Relaxed surfaces of Te4LaBi2I (R3m)

Miller indices refer to the conventional cell with roughly a = 4.4 Å, c = 53.0 Å. A slab's termination, or an adsorbate's site, needn't be the most stable one. Unless it was free, the lattice is the bulk crystal's, which may come from another functional.

A (0001) slab (2 Bi, 1 I, 1 La and 4 Te atoms), relaxed in r2SCAN+rVV10 with the first 2 atoms held:
8
Lattice="4.4487 0 0 -2.2243 3.8527 0 0 0 30.1761" pbc="T T F"
Te 0 2.568 14.765
La 0 0 16.494
I 0 0 7.792
Bi 0 2.568 9.832
Te 2.224 1.284 11.491
Te 2.224 1.284 18.631
Bi 0 2.568 20.691
Te 0 0 22.341

A (11-20) slab (10 Bi, 5 I, 5 La and 20 Te atoms), relaxed in r2SCAN+rVV10:
40
Lattice="7.7053 0 0 2.5684 17.7411 0 0 0 24.5373" pbc="T T F"
Te 7.737 0.654 7.154
La 5.03 1.831 7.653
Te 2.627 3.905 7.809
I 7.758 10.908 7.812
Te 5.095 7.556 8.021
Bi 7.424 5.947 8.128
Bi 2.806 12.887 8.143
Te 5.121 14.576 8.053
La 1.262 1.685 9.791
Te 3.99 0.033 9.865
Te 6.369 3.784 9.927
Bi 3.716 5.779 9.965
I 3.83 10.81 9.98
Bi 6.548 12.86 9.976
Te 1.24 7.566 10.086
Te 9.034 14.6 10.069
Te 0.06 0.123 12.269
La 5.086 1.653 12.269
Te 2.521 3.653 12.269
Bi 7.565 6.027 12.269
Te 5.107 7.568 12.269
I 7.823 10.794 12.269
Bi 2.652 12.996 12.269
Te 5.222 14.503 12.269
Te 1.24 7.566 14.451
Te 9.034 14.6 14.468
Te 6.369 3.784 14.61
Bi 3.716 5.779 14.572
I 3.83 10.81 14.557
Bi 6.548 12.86 14.562
Te 3.99 0.033 14.673
La 1.262 1.685 14.747
Bi 7.424 5.947 16.409
Bi 2.806 12.887 16.394
Te 5.095 7.556 16.517
Te 5.121 14.576 16.485
Te 2.627 3.905 16.728
I 7.758 10.908 16.725
La 5.03 1.831 16.885
Te 7.737 0.654 17.384

A (01-18) slab (8 Bi, 4 I, 4 La and 16 Te atoms), relaxed in r2SCAN+rVV10 with the first 11 atoms held:
32
Lattice="4.4487 0 0 0 20.5011 0 0 0 30.2337" pbc="T T F"
Te 2.224 14.742 12.412
Bi 0 8.592 13.302
I 0 5.514 14.488
Te 0 1.454 15.104
Te 2.224 9.382 15.243
Te 0 17.426 15.45
Bi 2.224 19.88 15.387
La 2.224 14.951 15.501
Te 0 12.811 15.746
Bi 2.224 6.661 16.636
I 2.224 3.584 17.822
I 0 10.192 7.828
Bi 2.224 10.356 10.093
I 2.224 7.516 10.874
Te 2.224 3.367 11.853
Te 0 11.281 12.016
Bi 0 1.481 12.119
Te 2.224 19.275 12.223
La 0 16.993 12.303
Te 0 7.784 18.34
Te 2.224 20.04 18.568
Te 2.224 15.388 18.781
Bi 0 18.019 18.831
La 0 12.831 18.923
Te 2.224 10.73 19.113
Bi 0 5.613 20.255
Bi 2.224 15.46 21.707
Te 2.224 6.904 21.786
Te 0 17.682 21.766
Te 0 13.191 22.155
La 2.224 10.358 22.291
Te 0 9.169 23.924

A (0 1 -1 11) slab (8 Bi, 4 I, 4 La and 16 Te atoms), relaxed in r2SCAN+rVV10 with the first 16 atoms held:
32
Lattice="4.4487 0 0 2.2243 22.6782 0 0 0 30.7225" pbc="T T F"
Bi 4.449 6.895 13.128
Te 2.224 13.109 13.151
La 4.449 15.261 13.223
Te 2.224 17.717 13.537
I 4.449 3.676 13.848
Bi 4.449 20.154 13.835
Te 2.224 22.247 13.861
Te 2.224 7.39 15.164
Bi 2.224 4.495 16.141
Te 4.449 10.709 16.165
La 2.224 12.861 16.237
Te 4.449 15.317 16.551
Bi 2.224 17.754 16.849
I 2.224 1.276 16.862
Te 4.449 19.847 16.875
Te 4.449 4.99 18.178
I 4.452 9.603 8.006
Bi 2.227 9.228 10.255
I 2.226 6.301 10.521
Te 4.452 9.77 12.307
Te 2.223 8.028 19.004
La 4.447 10.124 19.277
Bi 4.45 2.409 19.423
Te 2.223 12.665 19.528
Bi 4.448 15.227 19.989
Te 2.223 17.274 19.993
Te 2.226 3.462 21.161
La 2.228 6.847 22.002
Bi 2.228 12.193 22.418
Te 4.447 9.901 22.493
Te 4.448 14.422 22.82
Te 4.452 5.71 23.64
